Relaxed structures: P-6c2 BaTiSi3O9(0001) on I-42d CuInSe2(101)

4 cells of BaTiSi3O9(0001) on 4 of CuInSe2(101), with [10-10] along [010]; the film is strained by +0.8% and −2.2% in the plane and +0.7% along its normal. The learned potential PET-MAD placed the film on the substrate, for up to three pairs of terminations. DFT then relaxed up to 6 Å on each side of the interface, with the rest of the substrate held and the rest of the film rigid, and the same atoms of each slab alone.

The strained slab of P-6c2 BaTiSi3O9(0001) alone (16 Ba, 144 O, 48 Si and 16 Ti atoms), relaxed in r2SCAN+rVV10:
224
Lattice="-11.5721 0 0 0 -12.9748 0 0 0 33.6" pbc="T T F"
O -6.309 -12.606 7.106
O -6.308 -6.119 7.107
O -4.266 -11.131 7.203
O -10.339 -9.926 7.239
O -4.266 -4.643 7.202
O -10.339 -3.438 7.239
O -5.805 -9.209 7.316
O -5.804 -2.721 7.316
O -11.296 -12.537 7.641
O -8.008 -7.981 7.59
O -2.322 -6.653 7.587
O -11.297 -6.049 7.641
O -8.008 -1.494 7.59
O -2.322 -0.166 7.587
Si -5.995 -10.943 7.674
O -1.544 -10.67 7.699
Si -6.348 -7.676 7.732
Si -5.995 -4.455 7.674
O -1.544 -4.182 7.699
Si -6.348 -1.189 7.732
O -7.862 -10.637 7.864
O -7.862 -4.15 7.864
Si -2.948 -11.601 7.967
Si -11.485 -10.866 7.97
Si -8.863 -9.361 7.961
Si -2.948 -5.113 7.967
Si -11.485 -4.378 7.97
Si -8.863 -2.874 7.961
Si -0.879 -7.045 8.132
Si -0.879 -0.558 8.132
O -0.682 -8.222 9.114
O -0.682 -1.735 9.113
O -5.588 -7.401 9.194
O -5.588 -0.914 9.194
O -5.908 -11.189 9.298
O -5.908 -4.701 9.298
O -9.454 -8.77 9.369
O -9.454 -2.283 9.369
O -3.273 -11.712 9.54
O -11.122 -10.869 9.528
O -3.273 -5.225 9.54
O -11.122 -4.381 9.528
Ba -8.737 -12.53 9.97
Ba -8.737 -6.042 9.97
Ti -5.075 -12.41 10.404
Ba -3.334 -9.189 10.418
Ti -5.075 -5.923 10.404
Ba -3.334 -2.701 10.418
Ti -10.857 -9.226 10.565
Ti -10.857 -2.739 10.565
O -10.84 -7.582 11.521
O -6.556 -6.593 11.53
O -10.84 -1.095 11.521
O -6.557 -0.105 11.53
O -4.995 -10.872 11.615
O -9.586 -10.088 11.597
O -0.822 -9.801 11.563
O -3.772 -6.825 11.561
O -4.995 -4.385 11.615
O -9.586 -3.601 11.597
O -0.822 -3.314 11.563
O -3.772 -0.338 11.561
Si -2.949 -12.882 12.885
O -11.368 -11.943 12.886
O -2.401 -11.338 12.885
Si -0.871 -10.722 12.885
O -7.408 -10.616 12.882
Si -5.792 -10.32 12.885
Si -8.735 -9.639 12.885
O -5.582 -8.699 12.886
O -8.187 -8.095 12.885
Si -6.657 -7.479 12.885
O -1.622 -7.373 12.882
Si -0.006 -7.076 12.885
Si -2.949 -6.395 12.885
O -11.368 -5.455 12.886
O -2.401 -4.851 12.885
Si -0.871 -4.235 12.885
O -7.408 -4.129 12.882
Si -5.792 -3.833 12.885
Si -8.735 -3.151 12.885
O -5.582 -2.212 12.886
O -8.187 -1.607 12.885
Si -6.657 -0.991 12.885
O -1.622 -0.885 12.882
Si -0.006 -0.589 12.885
O -5.068 -10.819 14.232
O -9.543 -9.992 14.23
O -0.764 -9.868 14.238
O -10.854 -7.575 14.232
O -3.757 -6.748 14.23
O -6.55 -6.625 14.238
O -5.068 -4.331 14.232
O -9.543 -3.505 14.23
O -0.764 -3.381 14.238
O -10.854 -1.088 14.232
O -3.757 -0.261 14.23
O -6.55 -0.137 14.238
Ba -8.959 -12.398 15.347
Ti -5.124 -12.399 15.347
Ti -10.91 -9.155 15.347
Ba -3.173 -9.155 15.347
Ba -8.959 -5.911 15.347
Ti -5.124 -5.912 15.347
Ti -10.91 -2.668 15.347
Ba -3.173 -2.667 15.347
O -6.55 -11.688 16.456
O -3.755 -11.561 16.464
O -10.857 -10.733 16.462
O -0.764 -8.445 16.456
O -9.541 -8.318 16.464
O -5.071 -7.49 16.462
O -6.55 -5.201 16.456
O -3.755 -5.074 16.464
O -10.857 -4.246 16.462
O -0.764 -1.957 16.456
O -9.541 -1.83 16.464
O -5.071 -1.002 16.462
O -11.381 -12.853 17.81
Si -2.947 -11.915 17.81
Si -0.009 -11.23 17.809
O -1.623 -10.93 17.808
Si -6.664 -10.833 17.809
O -8.192 -10.219 17.81
O -5.595 -9.609 17.81
Si -8.733 -8.671 17.81
Si -5.795 -7.986 17.809
O -7.409 -7.686 17.808
Si -0.878 -7.59 17.809
O -2.406 -6.975 17.81
O -11.381 -6.365 17.81
Si -2.947 -5.427 17.81
Si -0.009 -4.742 17.809
O -1.623 -4.442 17.808
Si -6.664 -4.346 17.809
O -8.192 -3.732 17.81
O -5.595 -3.121 17.81
Si -8.733 -2.183 17.81
Si -5.795 -1.499 17.809
O -7.409 -1.199 17.808
Si -0.878 -1.102 17.809
O -2.406 -0.488 17.81
O -6.552 -11.69 19.16
O -3.754 -11.559 19.156
O -10.855 -10.732 19.155
O -0.766 -8.446 19.16
O -9.54 -8.315 19.156
O -5.069 -7.489 19.155
O -6.552 -5.202 19.16
O -3.754 -5.071 19.156
O -10.855 -4.245 19.155
O -0.766 -1.958 19.16
O -9.54 -1.828 19.156
O -5.069 -1.001 19.155
Ba -8.959 -12.395 20.274
Ti -5.127 -12.398 20.271
Ti -10.913 -9.154 20.271
Ba -3.173 -9.151 20.274
Ba -8.959 -5.907 20.274
Ti -5.127 -5.91 20.271
Ti -10.913 -2.666 20.271
Ba -3.173 -2.664 20.274
O -0.818 -9.86 21.262
O -0.818 -3.373 21.262
O -5.068 -10.833 21.412
O -9.562 -10.024 21.446
O -10.756 -7.642 21.431
O -3.841 -6.759 21.445
O -6.612 -6.59 21.401
O -5.068 -4.345 21.412
O -9.562 -3.537 21.446
O -10.756 -1.155 21.431
O -3.841 -0.272 21.445
O -6.612 -0.102 21.401
O -11.38 -11.929 22.5
O -1.593 -7.401 22.522
O -11.38 -5.442 22.5
O -1.593 -0.914 22.522
Si -0.851 -10.694 22.631
O -5.619 -8.664 22.649
Si -0.851 -4.207 22.631
O -5.619 -2.176 22.649
Si -2.874 -12.901 22.676
O -2.385 -11.348 22.677
Si -5.801 -10.274 22.726
Si -6.737 -7.496 22.711
Si 0.001 -7.045 22.672
Si -2.874 -6.414 22.676
O -2.385 -4.861 22.677
Si -5.801 -3.787 22.726
Si -6.737 -1.009 22.711
Si 0.001 -0.558 22.672
O -7.397 -10.617 22.784
Si -8.784 -9.697 22.823
O -8.243 -8.125 22.806
O -7.397 -4.129 22.784
Si -8.784 -3.21 22.823
O -8.243 -1.638 22.806
O -0.694 -9.828 23.938
O -0.694 -3.341 23.938
O -5.051 -10.691 24.111
O -11.007 -7.353 24.141
O -3.502 -6.789 24.137
O -6.572 -6.709 24.128
O -5.051 -4.203 24.111
O -11.007 -0.865 24.141
O -3.502 -0.301 24.137
O -6.572 -0.222 24.128
O -9.545 -10.082 24.182
O -9.545 -3.595 24.182
Ti -5.02 -12.411 24.843
Ti -5.02 -5.924 24.843
Ba -8.937 -12.552 25.193
Ba -8.937 -6.064 25.193
Ba -2.674 -9.22 25.314
Ti -10.805 -8.898 25.288
Ba -2.674 -2.733 25.314
Ti -10.805 -2.41 25.288
O -9.529 -8.134 26.206
O -9.529 -1.646 26.206
O -0.563 -9.095 26.425
O -0.563 -2.608 26.425
O -4.969 -12.369 26.488
O -4.969 -5.881 26.488
